Relaxed point defects in SrNiO3 (Pnma)

Each is one defect in a periodic cell, named by the atoms that it adds and removes. Nearby atoms may have rearranged, and its site needn't be the most stable one. Unless it was free, the lattice is the bulk crystal's, which may come from another functional.

One O vacancy (Ni16O47Sr16, charge +2), loosely relaxed in r2SCAN:
79
Lattice="0 5.4022 -9.224 0 5.4022 9.224 9.6609 5.4022 0" pbc="T T T"
O 7.982 10.675 -7.645
Ni 6.805 9.44 -6.928
Ni 9.223 9.471 -6.929
O 0.75 5.351 -6.242
O 5.574 8.213 -6.205
O 7.992 9.454 -5.504
Sr 8.276 12.056 -5.374
Sr 3.68 6.711 -5.344
Sr 1.226 4.074 -3.84
O 1.655 6.786 -3.753
Sr 6.05 9.443 -3.811
O 6.48 6.75 -3.731
O 6.468 12.146 -3.72
O 4.063 5.523 -3.02
O 4.062 7.994 -3.019
O 8.892 7.99 -3.029
O 4.058 10.918 -3.015
O 8.892 10.926 -3.03
O 8.893 13.39 -3.04
Ni 0.428 6.759 -2.327
Ni 2.845 6.759 -2.309
Ni 5.26 6.753 -2.309
Ni 7.678 6.752 -2.307
Ni 5.259 12.152 -2.3
Ni 7.676 12.154 -2.302
O 1.651 2.6 -1.611
O 1.644 5.526 -1.601
O 6.476 5.52 -1.596
O 1.654 7.991 -1.587
O 6.48 7.985 -1.594
O 6.481 10.92 -1.58
O 6.477 13.385 -1.59
O 4.061 6.755 -0.88
O 8.907 6.76 -0.891
O 4.06 12.164 -0.877
O 8.908 12.155 -0.891
Sr 3.667 4.048 -0.841
Sr 3.707 9.449 -0.797
Sr 8.481 9.434 -0.843
Sr 8.443 14.855 -0.789
Sr 1.284 1.245 0.635
Sr 6.046 6.745 0.736
Sr 1.213 6.852 0.711
Sr 5.987 12.171 0.755
O 5.569 4.028 0.883
O 5.602 9.435 0.888
O 0.755 9.459 0.872
O 0.744 3.885 0.979
O 3.135 2.832 1.607
O 3.178 5.296 1.577
O 3.17 8.226 1.603
O 8.035 8.208 1.608
O 3.207 10.687 1.588
O 8.012 10.67 1.599
O 8.011 13.612 1.599
Ni 4.403 4.04 2.313
Ni 2.011 4.115 2.27
Ni 4.398 9.447 2.308
Ni 6.798 9.429 2.312
Ni 1.98 9.478 2.3
Ni 9.172 9.492 2.286
O 5.59 5.276 3.008
O 5.609 8.208 3.02
O 0.761 8.252 3.017
O 5.61 10.67 3.015
O 0.746 5.131 3.104
O 3.135 4.074 3.717
O 8.022 9.442 3.725
O 3.173 9.469 3.723
Sr 3.636 6.783 3.875
Sr 8.455 12.194 3.881
Sr 6.073 9.458 5.422
O 1.661 6.76 5.483
Sr 1.32 4.1 5.562
O 4.075 7.987 6.201
O 8.901 10.925 6.2
Ni 0.43 6.766 6.902
Ni 2.851 6.765 6.912
O 1.661 5.527 7.624

One O vacancy (Ni16O47Sr16, charge +1, atomic moments summing to 0.9 μB), loosely relaxed in r2SCAN:
79
Lattice="0 5.4022 -9.224 0 5.4022 9.224 9.6609 5.4022 0" pbc="T T T"
O 7.973 10.679 -7.646
Ni 6.796 9.44 -6.925
Ni 9.214 9.477 -6.927
O 0.743 5.355 -6.238
O 5.574 8.21 -6.199
O 7.988 9.46 -5.501
Sr 3.677 6.718 -5.363
Sr 8.279 12.092 -5.396
Sr 1.219 4.074 -3.844
O 1.661 6.787 -3.758
Sr 6.05 9.441 -3.821
O 6.491 6.752 -3.733
O 6.479 12.147 -3.721
O 4.072 5.524 -3.022
O 4.075 7.993 -3.019
O 8.899 7.992 -3.028
O 4.068 10.921 -3.016
O 8.901 10.929 -3.029
O 8.902 13.393 -3.038
Ni 0.438 6.763 -2.327
Ni 2.852 6.762 -2.314
Ni 5.27 6.753 -2.31
Ni 7.685 6.755 -2.308
Ni 5.269 12.153 -2.301
Ni 7.684 12.156 -2.304
O 1.662 2.602 -1.612
O 1.655 5.529 -1.607
O 6.487 5.52 -1.596
O 1.662 7.995 -1.591
O 6.487 7.987 -1.595
O 6.488 10.919 -1.585
O 6.487 13.386 -1.59
O 4.07 6.753 -0.886
O 8.915 6.762 -0.892
O 4.07 12.162 -0.879
O 8.917 12.16 -0.894
Sr 3.657 4.053 -0.811
Sr 3.699 9.446 -0.785
Sr 8.47 9.447 -0.78
Sr 8.446 14.856 -0.784
Sr 1.277 1.284 0.653
Sr 1.199 6.806 0.743
Sr 6.037 6.751 0.758
Sr 6.013 12.146 0.777
O 0.749 3.935 0.943
O 5.563 4.025 0.888
O 5.588 9.423 0.889
O 0.746 9.466 0.872
O 3.132 2.81 1.613
O 3.193 5.295 1.579
O 3.154 8.224 1.602
O 8.026 8.186 1.613
O 3.197 10.686 1.585
O 7.957 10.69 1.582
O 8.008 13.622 1.596
Ni 4.383 4.034 2.318
Ni 1.987 4.1 2.277
Ni 4.394 9.44 2.312
Ni 6.812 9.427 2.31
Ni 1.972 9.48 2.299
Ni 9.208 9.456 2.304
O 5.581 5.271 3.017
O 5.591 8.198 3.026
O 0.751 8.255 3.017
O 5.6 10.661 3.022
O 0.75 5.18 3.078
O 3.128 4.051 3.731
O 8.014 9.419 3.738
O 3.16 9.469 3.726
Sr 8.445 12.153 3.837
Sr 3.626 6.768 3.853
Sr 6.079 9.455 5.398
Sr 1.305 4.108 5.519
O 1.669 6.766 5.483
O 4.083 7.989 6.204
O 8.909 10.93 6.2
Ni 0.44 6.769 6.901
Ni 2.859 6.766 6.911
O 1.667 5.529 7.623

One Sr vacancy (Ni16O48Sr15, charge -1, atomic moments summing to 0.9 μB), loosely relaxed in r2SCAN:
79
Lattice="0 5.4022 -9.224 0 5.4022 9.224 9.6609 5.4022 0" pbc="T T T"
O 7.983 10.663 -7.63
Ni 6.792 9.445 -6.921
Ni 9.216 9.436 -6.913
O 0.744 5.219 -6.152
O 5.565 8.216 -6.205
Sr 3.503 6.751 -5.488
O 7.982 9.439 -5.496
Sr 8.465 12.155 -5.463
Sr 1.231 4.048 -3.84
Sr 6.051 9.442 -3.826
O 1.684 6.75 -3.729
O 6.484 6.751 -3.75
O 6.533 12.154 -3.737
O 4.082 5.518 -3.01
O 4.082 7.985 -3.007
O 8.92 7.985 -3.046
O 4.099 10.924 -3.032
O 8.934 10.919 -3.024
O 8.935 13.388 -3.022
Ni 0.461 6.75 -2.308
Ni 2.875 6.75 -2.298
Ni 5.282 6.75 -2.309
Ni 7.701 6.751 -2.328
Ni 5.298 12.154 -2.319
Ni 7.715 12.153 -2.308
O 1.668 2.597 -1.698
O 1.672 5.512 -1.59
O 6.517 5.519 -1.606
O 1.672 7.985 -1.588
O 6.517 7.98 -1.605
O 6.52 10.92 -1.601
O 6.521 13.385 -1.599
O 4.095 6.749 -0.876
O 8.905 6.75 -0.933
O 4.104 12.154 -0.906
O 8.935 12.151 -0.883
Sr 8.559 9.378 -0.765
Sr 8.556 14.927 -0.767
Sr 3.539 3.988 -0.711
Sr 3.538 9.515 -0.713
Sr 1.182 6.747 0.786
Sr 6.024 6.751 0.765
Sr 6.038 12.152 0.754
O 0.749 4.137 0.905
O 5.562 4.051 0.883
O 0.749 9.361 0.904
O 5.561 9.45 0.882
O 3.188 2.848 1.613
O 3.16 5.293 1.607
O 3.159 8.209 1.606
O 7.984 8.241 1.593
O 3.187 10.655 1.613
O 7.989 10.695 1.595
O 7.99 13.613 1.593
Ni 1.965 4.049 2.307
Ni 4.383 4.059 2.318
Ni 4.382 9.442 2.317
Ni 1.964 9.452 2.305
Ni 6.791 9.458 2.303
Ni 9.216 9.469 2.313
O 0.743 5.305 3.036
O 5.603 5.293 3.025
O 0.741 8.193 3.034
O 5.602 8.205 3.023
O 5.564 10.685 3.021
O 0.743 2.876 3.072
O 3.159 4.055 3.741
O 3.158 9.444 3.739
O 7.98 9.462 3.73
Sr 3.638 6.749 3.823
Sr 8.41 12.151 3.83
Sr 1.231 4.049 5.382
O 1.692 6.752 5.449
Sr 6.052 9.462 5.398
O 4.099 7.983 6.194
O 8.92 10.92 6.177
Ni 0.455 6.75 6.898
Ni 2.869 6.751 6.893
O 1.668 5.499 7.523

One Ni vacancy (Ni15O48Sr16, charge -4), loosely relaxed in r2SCAN:
79
Lattice="0 5.4022 -9.224 0 5.4022 9.224 9.6609 5.4022 0" pbc="T T T"
O 7.982 10.706 -7.623
Ni 6.786 9.471 -6.912
Ni 9.202 9.467 -6.925
O 0.734 5.297 -6.219
O 5.584 8.234 -6.207
O 7.989 9.455 -5.505
Sr 3.716 6.752 -5.346
Sr 8.494 12.154 -5.219
O 1.831 6.754 -3.859
Sr 6.204 9.523 -3.759
Sr 1.166 4.355 -3.68
O 6.561 6.754 -3.738
Sr 1.163 9.151 -3.678
O 6.418 12.155 -3.745
O 8.599 10.765 -3.085
O 8.6 13.542 -3.083
O 4.159 5.507 -3.041
O 4.16 8 -3.041
O 8.933 7.989 -3.017
O 4.047 10.919 -3.042
Ni 2.827 6.754 -2.315
Ni 5.302 6.753 -2.318
Ni 7.721 6.754 -2.29
Ni 5.24 12.156 -2.313
Ni 7.685 12.154 -2.293
O 1.663 2.586 -1.583
O 6.541 5.51 -1.578
O 6.54 7.996 -1.577
O 6.384 10.897 -1.572
O 6.386 13.413 -1.571
O 1.852 5.412 -1.541
O 1.854 8.096 -1.54
O 4.151 6.754 -0.878
O 8.941 6.753 -0.868
Sr 8.509 9.583 -0.857
O 4.049 12.156 -0.873
Sr 8.507 14.727 -0.856
Sr 3.73 4.058 -0.842
Sr 3.731 9.449 -0.842
O 8.617 12.155 -0.705
Sr 1.175 6.756 0.42
Sr 6.173 12.155 0.669
Sr 1.205 1.349 0.768
Sr 6.064 6.753 0.761
O 0.723 4.035 0.868
O 5.566 4.074 0.892
O 5.565 9.431 0.892
O 0.721 9.47 0.868
O 3.15 2.825 1.593
O 3.147 5.291 1.6
O 3.148 8.215 1.599
O 7.981 8.202 1.6
O 3.15 10.681 1.594
O 7.978 10.665 1.606
O 7.977 13.646 1.604
Ni 1.949 4.057 2.301
Ni 4.367 4.059 2.314
Ni 1.949 9.447 2.3
Ni 4.366 9.446 2.315
Ni 6.785 9.437 2.313
Ni 9.202 9.439 2.299
O 0.734 2.803 3.004
O 0.731 5.275 3.003
O 5.551 5.298 3.029
O 0.729 8.228 3
O 5.549 8.206 3.028
O 5.582 10.673 3.019
O 3.127 4.057 3.727
O 3.127 9.447 3.727
O 7.99 9.45 3.72
Sr 3.536 6.753 3.841
Sr 8.545 12.156 3.863
O 1.655 6.756 5.489
Sr 6.201 9.388 5.464
O 4.048 7.992 6.184
O 8.933 10.922 6.205
Ni 0.459 6.754 6.914
Ni 2.845 6.754 6.911
O 1.663 5.518 7.639

One Ni vacancy (Ni15O48Sr16, charge -3, atomic moments summing to 0.9 μB), loosely relaxed in r2SCAN:
79
Lattice="0 5.4022 -9.224 0 5.4022 9.224 9.6609 5.4022 0" pbc="T T T"
O 7.984 10.702 -7.626
Ni 6.789 9.468 -6.914
Ni 9.204 9.463 -6.925
O 0.738 5.292 -6.218
O 5.582 8.233 -6.208
O 7.989 9.454 -5.504
Sr 3.701 6.753 -5.357
Sr 8.492 12.155 -5.262
O 1.795 6.753 -3.852
Sr 6.177 9.507 -3.77
Sr 1.186 4.295 -3.716
O 6.529 6.753 -3.734
Sr 1.184 9.211 -3.715
O 6.46 12.156 -3.733
O 8.645 10.787 -3.08
O 8.646 13.524 -3.079
O 4.109 5.513 -3.033
O 4.11 7.993 -3.033
O 8.922 7.987 -3.019
O 4.074 10.922 -3.033
Ni 2.762 6.753 -2.313
Ni 5.263 6.753 -2.315
Ni 7.701 6.754 -2.294
Ni 5.275 12.156 -2.308
Ni 7.75 12.156 -2.293
O 1.669 2.584 -1.588
O 6.513 5.514 -1.583
O 6.511 7.992 -1.583
O 6.433 10.906 -1.571
O 6.433 13.405 -1.571
O 1.809 5.421 -1.544
O 1.812 8.086 -1.543
O 4.105 6.753 -0.88
O 8.931 6.754 -0.875
O 4.073 12.156 -0.876
Sr 3.714 4.051 -0.829
Sr 3.715 9.455 -0.83
Sr 8.511 9.542 -0.841
Sr 8.509 14.769 -0.841
O 8.676 12.156 -0.737
Sr 1.2 6.754 0.502
Sr 6.142 12.156 0.696
Sr 1.203 1.35 0.768
Sr 6.049 6.753 0.761
O 0.728 4.041 0.871
O 5.567 4.07 0.891
O 5.566 9.435 0.892
O 0.728 9.465 0.87
O 3.154 2.825 1.593
O 3.151 5.292 1.599
O 3.151 8.214 1.598
O 7.983 8.207 1.597
O 3.154 10.681 1.594
O 7.98 10.67 1.602
O 7.98 13.641 1.6
Ni 1.955 4.057 2.302
Ni 4.369 4.059 2.314
Ni 1.954 9.447 2.301
Ni 4.369 9.446 2.315
Ni 6.788 9.44 2.31
Ni 9.204 9.444 2.3
O 0.737 2.809 3.005
O 0.734 5.276 3.006
O 5.558 5.295 3.027
O 0.734 8.226 3.003
O 5.557 8.208 3.026
O 5.581 10.673 3.019
O 3.133 4.057 3.728
O 3.132 9.446 3.728
O 7.989 9.451 3.72
Sr 3.549 6.752 3.842
Sr 8.523 12.155 3.859
O 1.664 6.754 5.492
Sr 6.176 9.403 5.454
O 4.074 7.989 6.191
O 8.922 10.924 6.204
Ni 0.456 6.754 6.912
Ni 2.86 6.753 6.913
O 1.668 5.52 7.635

One interstitial O atom (Ni16O49Sr16, charge -2), loosely relaxed in r2SCAN:
81
Lattice="0 5.4022 -9.224 0 5.4022 9.224 9.6609 5.4022 0" pbc="T T T"
O 7.968 10.691 -7.649
Ni 9.17 9.424 -6.904
Ni 6.759 9.471 -6.927
O 0.713 5.236 -6.173
O 5.543 8.247 -6.191
O 7.938 9.457 -5.497
Sr 3.623 6.748 -5.443
Sr 8.471 12.155 -5.44
Sr 1.197 4.021 -3.857
O 6.647 12.157 -3.86
Sr 6.043 9.483 -3.85
O 1.71 6.758 -3.738
O 6.499 6.757 -3.703
O 4.09 10.928 -3.101
O 4.103 5.524 -3.01
O 4.103 7.994 -3.009
O 8.897 7.994 -3
O 8.969 10.92 -3.035
O 8.97 13.397 -3.034
Ni 5.33 12.163 -2.44
Ni 7.735 12.158 -2.363
Ni 0.483 6.757 -2.313
Ni 2.886 6.759 -2.302
Ni 5.287 6.758 -2.29
Ni 7.697 6.756 -2.28
O 6.539 10.916 -1.679
O 6.542 13.404 -1.679
O 1.676 2.588 -1.62
O 1.694 5.52 -1.594
O 6.501 5.522 -1.569
O 1.694 7.995 -1.593
O 6.503 7.99 -1.569
O 4.148 12.165 -1.035
O 4.095 6.759 -0.872
O 8.933 6.756 -0.87
O 8.938 12.159 -0.893
Sr 3.615 4.03 -0.763
Sr 8.469 9.465 -0.78
Sr 8.473 14.852 -0.777
Sr 3.618 9.491 -0.748
Sr 6.11 12.152 0.695
Sr 1.158 1.355 0.813
Sr 1.134 6.758 0.829
Sr 5.991 6.754 0.808
O 3.681 12.085 0.79
O 0.709 4.115 0.897
O 5.528 4.08 0.883
O 0.707 9.393 0.901
O 5.536 9.411 0.892
O 3.146 5.356 1.621
O 3.145 8.147 1.631
O 7.981 8.217 1.574
O 7.942 10.683 1.581
O 7.94 13.628 1.577
O 3.087 2.944 1.66
O 3.111 10.557 1.673
Ni 4.35 4.112 2.338
Ni 6.767 9.43 2.304
Ni 9.175 9.485 2.319
Ni 1.913 4.157 2.354
Ni 1.907 9.346 2.364
Ni 4.359 9.378 2.352
O 0.72 2.867 3.044
O 5.59 5.323 3.033
O 5.611 8.164 3.043
O 5.552 10.648 3.046
O 0.594 5.376 3.074
O 0.573 8.12 3.08
O 7.951 9.448 3.73
O 3.132 4.123 3.766
Sr 3.59 6.754 3.832
O 3.132 9.378 3.774
Sr 8.335 12.153 3.825
Sr 1.202 4.087 5.369
O 1.614 6.756 5.443
Sr 6.05 9.432 5.375
O 4.09 7.995 6.125
O 8.898 10.921 6.224
Ni 2.872 6.759 6.842
Ni 0.451 6.756 6.908
O 1.678 5.523 7.602

One interstitial O atom (Ni16O49Sr16, charge -1, atomic moments summing to 1 μB), loosely relaxed in r2SCAN:
81
Lattice="0 5.4022 -9.224 0 5.4022 9.224 9.6609 5.4022 0" pbc="T T T"
O 7.98 10.681 -7.627
Ni 6.778 9.446 -6.925
Ni 9.187 9.432 -6.903
O 5.56 8.211 -6.219
O 0.723 5.224 -6.14
O 7.956 9.427 -5.498
Sr 3.637 6.761 -5.367
Sr 8.478 12.151 -5.415
O 6.643 12.116 -3.862
Sr 1.206 4.043 -3.815
Sr 6.059 9.512 -3.811
O 1.684 6.766 -3.723
O 6.473 6.758 -3.711
O 4.072 5.546 -2.999
O 4.079 8.009 -3.003
O 8.858 7.989 -3.033
O 8.949 10.91 -3.011
O 4.042 10.952 -2.976
O 8.948 13.396 -3.043
Ni 5.295 12.202 -2.404
Ni 7.709 12.155 -2.354
Ni 0.45 6.768 -2.304
Ni 2.855 6.78 -2.294
Ni 5.267 6.771 -2.289
Ni 7.668 6.757 -2.29
O 1.595 2.649 -1.661
O 6.542 13.425 -1.689
O 1.662 5.549 -1.576
O 6.474 5.531 -1.566
O 1.653 8.015 -1.59
O 6.486 8.001 -1.573
O 6.517 10.932 -1.61
O 4.077 6.78 -0.863
O 8.91 6.766 -0.88
O 8.921 12.178 -0.881
Sr 3.605 9.384 -0.752
Sr 8.476 9.463 -0.788
Sr 8.475 14.854 -0.786
Sr 3.568 4.196 -0.741
O 3.761 11.667 0.096
Sr 6.114 12.141 0.707
Sr 1.272 1.312 0.76
Sr 1.133 6.761 0.814
Sr 6.023 6.755 0.796
O 0.744 4.069 0.885
O 5.549 4.058 0.879
O 0.75 9.438 0.92
O 5.539 9.432 0.936
O 3.126 2.857 1.62
O 3.15 5.312 1.618
O 3.144 8.178 1.649
O 7.982 8.22 1.584
O 7.98 10.681 1.601
O 7.978 13.621 1.576
O 3.093 10.621 1.845
Ni 1.952 4.074 2.324
Ni 4.366 4.058 2.314
Ni 6.786 9.437 2.323
Ni 9.202 9.449 2.306
Ni 1.934 9.375 2.405
Ni 4.364 9.402 2.39
O 0.75 2.822 3.013
O 0.707 5.291 3.035
O 5.574 5.276 3.022
O 0.659 8.154 3.04
O 5.607 8.176 3.038
O 5.568 10.649 3.076
O 3.149 4.06 3.747
O 7.996 9.441 3.733
O 3.135 9.332 3.82
Sr 3.617 6.731 3.864
Sr 8.392 12.139 3.853
Sr 1.221 4.077 5.396
O 1.605 6.74 5.444
Sr 6.062 9.427 5.399
O 4.036 8.049 6.085
O 8.872 10.914 6.215
Ni 2.826 6.842 6.845
Ni 0.414 6.768 6.895
O 1.656 5.575 7.604
O 3.98 7.183 8.26

One interstitial Sr atom (Ni16O48Sr17, charge +2), loosely relaxed in r2SCAN:
81
Lattice="0 5.4022 -9.224 0 5.4022 9.224 9.6609 5.4022 0" pbc="T T T"
O 7.961 10.669 -7.634
Ni 6.759 9.44 -6.895
Ni 9.174 9.439 -6.907
O 0.718 5.266 -6.192
O 5.552 8.213 -6.152
O 7.963 9.443 -5.497
Sr 3.582 6.718 -5.374
Sr 8.407 12.114 -5.373
Sr 1.197 4.042 -3.866
Sr 6.047 9.445 -3.821
O 1.686 6.765 -3.731
O 6.505 6.78 -3.743
O 6.506 12.094 -3.743
O 4.121 5.538 -3.086
O 8.922 7.975 -3.06
O 4.078 7.978 -2.97
O 4.079 10.907 -2.955
O 8.922 10.899 -3.04
O 8.906 13.363 -3.045
Ni 0.447 6.747 -2.335
Ni 2.868 6.728 -2.302
Ni 5.3 6.774 -2.325
Ni 7.718 6.781 -2.331
Ni 5.299 12.119 -2.326
Ni 7.72 12.107 -2.331
O 1.604 2.569 -1.677
O 1.611 5.521 -1.648
O 6.595 5.559 -1.603
O 1.668 7.956 -1.575
O 6.503 7.999 -1.604
O 6.5 10.902 -1.59
O 6.596 13.343 -1.625
Sr 4.972 4.046 -1.302
O 4.112 6.633 -0.885
O 8.929 6.771 -0.909
O 8.926 12.13 -0.905
O 4.108 12.283 -0.886
Sr 3.598 9.44 -0.77
Sr 8.404 9.444 -0.771
Sr 8.599 14.844 -0.848
Sr 2.579 4.023 -0.226
Sr 6.014 6.779 0.816
O 5.545 9.438 0.836
Sr 6.012 12.106 0.816
Sr 1.017 1.229 0.885
Sr 1.025 6.84 0.881
O 0.714 9.437 0.893
O 0.683 4.036 0.987
O 5.466 4.034 0.967
O 3.123 8.206 1.58
O 7.979 8.204 1.586
O 3.123 10.672 1.576
O 7.979 10.676 1.582
O 7.959 13.612 1.594
O 3.058 2.772 1.801
O 3.061 5.296 1.792
Ni 6.764 9.441 2.25
Ni 1.942 9.439 2.309
Ni 4.346 9.44 2.266
Ni 4.326 4.038 2.428
Ni 9.152 9.441 2.367
Ni 1.892 4.038 2.504
O 0.718 8.212 3.035
O 5.552 8.204 2.962
O 5.551 10.679 2.959
O 0.656 2.809 3.132
O 0.658 5.27 3.126
O 5.551 5.267 3.066
O 3.154 9.442 3.713
O 7.926 9.442 3.706
Sr 3.582 6.76 3.846
Sr 8.405 12.168 3.848
O 3.132 4.041 3.869
Sr 6.045 9.441 5.126
Sr 1.198 4.039 5.456
O 1.687 6.697 5.487
O 4.121 7.948 6.127
O 8.9 10.915 6.189
Ni 0.448 6.733 6.882
Ni 2.867 6.759 6.917
O 1.67 5.536 7.659

One interstitial Ni atom (Ni17O48Sr16, charge +2), loosely relaxed in r2SCAN:
81
Lattice="0 5.4022 -9.224 0 5.4022 9.224 9.6609 5.4022 0" pbc="T T T"
O 3.224 8.15 -7.6
O 8.09 10.663 -7.582
Ni 6.85 9.448 -6.881
Ni 9.251 9.356 -6.847
O 5.615 8.24 -6.191
O 0.769 5.178 -6.103
Sr 3.59 6.739 -5.413
O 8.015 9.415 -5.445
Sr 8.403 12.119 -5.294
Sr 1.241 4.077 -3.814
O 1.606 6.792 -3.756
O 6.478 6.802 -3.783
Sr 6.021 9.489 -3.825
O 6.393 12.18 -3.653
O 4.063 5.636 -3.127
O 4.028 8.085 -3.069
O 8.877 7.978 -3.04
O 8.822 10.947 -2.983
O 8.833 13.41 -3.018
O 4.029 10.983 -2.895
Ni 2.817 6.827 -2.355
Ni 5.241 6.86 -2.381
Ni 0.396 6.779 -2.315
Ni 7.642 6.771 -2.347
Ni 7.625 12.198 -2.257
Ni 5.202 12.252 -2.251
O 1.607 2.67 -1.631
O 1.66 5.567 -1.633
O 6.405 5.556 -1.645
O 1.61 8.026 -1.625
O 6.485 8.037 -1.646
O 6.4 11.015 -1.501
Sr 4.236 4.352 -1.029
O 8.825 6.748 -0.912
O 4.067 6.871 -0.939
O 8.882 12.19 -0.873
Sr 8.439 9.469 -0.829
Sr 8.451 14.819 -0.786
Sr 3.56 9.496 -0.729
O 3.824 12.393 -0.732
Ni 2.414 2.71 -0.003
O 1.008 3.832 0.728
Sr 1.271 6.719 0.723
Sr 6.042 6.802 0.78
Sr 6.051 12.153 0.823
O 5.666 4.074 0.909
O 0.764 9.343 0.933
O 5.61 9.434 0.866
Sr 0.606 1.056 1.017
O 8.093 10.61 1.497
O 3.224 5.258 1.567
O 8.065 8.139 1.563
O 3.222 8.191 1.619
O 3.168 10.65 1.627
O 8.006 13.585 1.639
Ni 6.867 9.425 2.249
Ni 9.289 9.368 2.245
Ni 2.042 4.016 2.305
Ni 4.447 4.072 2.305
Ni 2.013 9.387 2.35
Ni 4.436 9.44 2.309
O 0.801 5.231 2.897
O 0.803 2.773 3.027
O 5.624 5.303 3.034
O 5.66 8.212 3.01
O 5.669 10.675 2.978
O 0.803 8.129 3.064
O 8.098 9.438 3.647
O 3.2 4.072 3.724
O 3.226 9.425 3.75
Sr 3.61 6.767 3.835
Sr 8.47 12.132 3.821
Sr 6.094 9.501 5.287
Sr 1.219 4.049 5.385
O 1.631 6.738 5.498
O 4.027 8.039 6.188
O 8.868 10.916 6.189
Ni 0.384 6.745 6.916
Ni 2.789 6.8 6.917
O 1.605 5.562 7.661
O 6.425 8.083 7.651

One interstitial Ni atom (Ni17O48Sr16, charge +1, atomic moments summing to 1 μB), loosely relaxed in r2SCAN:
81
Lattice="0 5.4022 -9.224 0 5.4022 9.224 9.6609 5.4022 0" pbc="T T T"
O 3.212 8.144 -7.586
O 8.076 10.665 -7.588
Ni 6.837 9.449 -6.883
Ni 9.236 9.36 -6.851
O 5.608 8.239 -6.188
O 0.756 5.179 -6.103
Sr 3.59 6.743 -5.414
O 8.005 9.415 -5.448
Sr 8.407 12.15 -5.298
Sr 1.241 4.073 -3.814
O 1.628 6.791 -3.751
O 6.488 6.801 -3.78
Sr 6.033 9.511 -3.819
O 6.476 12.178 -3.708
O 4.076 5.635 -3.126
O 4.047 8.084 -3.066
O 8.884 7.978 -3.042
O 8.861 10.94 -2.984
O 8.87 13.41 -3.011
O 4.036 10.971 -2.909
Ni 5.256 6.857 -2.378
Ni 0.419 6.776 -2.308
Ni 2.837 6.826 -2.349
Ni 7.655 6.77 -2.345
Ni 5.225 12.235 -2.271
Ni 7.651 12.191 -2.271
O 1.619 2.674 -1.643
O 1.685 5.563 -1.626
O 6.417 5.554 -1.64
O 1.633 8.026 -1.616
O 6.497 8.035 -1.642
O 6.455 13.474 -1.584
O 6.434 10.999 -1.522
Sr 4.242 4.324 -1.043
O 8.837 6.751 -0.911
O 4.084 6.865 -0.934
O 8.905 12.183 -0.866
Sr 8.446 9.474 -0.804
Sr 8.457 14.815 -0.792
Sr 3.563 9.513 -0.738
O 3.849 12.408 -0.742
Ni 2.415 2.709 -0.003
O 0.983 3.815 0.738
Sr 1.27 6.703 0.732
Sr 6.036 6.805 0.787
Sr 6.045 12.148 0.799
O 5.655 4.068 0.908
O 0.747 9.351 0.929
O 5.588 9.439 0.86
Sr 0.594 1.086 1.035
O 8.058 10.624 1.518
O 3.216 5.253 1.561
O 8.036 8.149 1.577
O 3.2 8.192 1.61
O 3.145 10.655 1.62
O 7.994 13.585 1.636
Ni 2.022 4.014 2.305
Ni 4.433 4.068 2.306
Ni 1.995 9.39 2.344
Ni 4.412 9.442 2.301
Ni 6.841 9.431 2.266
Ni 9.266 9.386 2.265
O 0.794 5.246 2.907
O 0.795 2.779 3.044
O 5.617 5.305 3.03
O 5.622 8.211 3.004
O 5.631 10.681 2.977
O 0.785 8.133 3.06
O 3.192 4.079 3.725
O 3.204 9.426 3.745
O 8.017 9.442 3.702
Sr 3.61 6.761 3.842
Sr 8.459 12.109 3.816
Sr 6.087 9.47 5.292
Sr 1.22 4.054 5.377
O 1.639 6.734 5.495
O 4.035 8.036 6.173
O 8.875 10.913 6.192
Ni 0.398 6.748 6.915
Ni 2.809 6.803 6.915
O 1.615 5.566 7.663

O in place of one Sr atom (Ni16O49Sr15, charge -2), loosely relaxed in r2SCAN:
80
Lattice="0 5.4022 -9.224 0 5.4022 9.224 9.6609 5.4022 0" pbc="T T T"
O 7.997 10.64 -7.67
Ni 6.782 9.442 -6.956
Ni 9.201 9.365 -6.965
O 0.907 6.388 -6.568
O 5.545 8.228 -6.223
O 0.803 5.066 -6.122
Sr 3.42 6.751 -5.598
O 7.976 9.425 -5.534
Sr 6.051 9.441 -3.862
Sr 1.292 4.006 -3.793
O 1.699 6.742 -3.768
O 6.495 6.758 -3.777
O 6.525 12.159 -3.758
O 8.929 7.998 -3.057
O 8.943 10.92 -3.066
O 8.94 13.391 -3.067
O 4.087 5.517 -3.045
O 4.087 7.988 -3.048
O 4.115 10.92 -3.038
Ni 0.469 6.752 -2.359
Ni 2.884 6.752 -2.342
Ni 5.289 6.756 -2.346
Ni 7.708 6.759 -2.347
Ni 5.308 12.16 -2.332
Ni 7.725 12.156 -2.341
O 1.682 2.603 -1.686
O 1.68 5.514 -1.631
O 6.518 5.526 -1.631
O 1.683 7.991 -1.64
O 6.515 7.991 -1.632
O 6.535 10.924 -1.624
O 6.539 13.394 -1.624
O 4.102 6.756 -0.917
O 8.902 6.758 -0.945
O 4.119 12.159 -0.914
O 8.95 12.158 -0.93
Sr 8.565 9.38 -0.772
Sr 8.577 14.938 -0.795
Sr 3.529 3.979 -0.716
Sr 3.549 9.515 -0.748
Sr 1.214 6.744 0.72
Sr 6.015 6.757 0.739
Sr 6.026 12.161 0.733
O 5.573 9.43 0.845
O 5.55 4.053 0.853
O 0.744 4.201 0.89
O 0.754 9.292 0.866
O 7.938 10.754 1.523
O 7.943 13.59 1.546
O 3.155 2.894 1.611
O 3.199 5.331 1.554
O 3.242 8.115 1.552
O 8.006 8.299 1.579
O 3.187 10.561 1.567
Ni 1.959 4.148 2.298
Ni 4.378 4.087 2.295
Ni 1.998 9.32 2.254
Ni 4.403 9.396 2.283
Ni 6.792 9.498 2.267
Ni 9.206 9.594 2.295
O 5.623 5.313 2.994
O 0.746 5.442 2.972
O 0.733 8.146 3.009
O 5.659 8.2 3.013
O 5.528 10.694 2.978
O 0.709 3.097 3.143
O 3.165 4.132 3.724
Sr 8.361 6.858 3.704
O 3.174 9.36 3.707
O 7.957 9.566 3.705
Sr 3.657 6.746 3.817
Sr 8.402 12.178 3.817
Sr 1.263 4.09 5.391
Sr 6.029 9.49 5.366
O 1.707 6.757 5.45
O 4.11 7.995 6.184
O 8.927 10.923 6.168
Ni 0.465 6.756 6.896
Ni 2.881 6.754 6.886
O 1.681 5.505 7.536
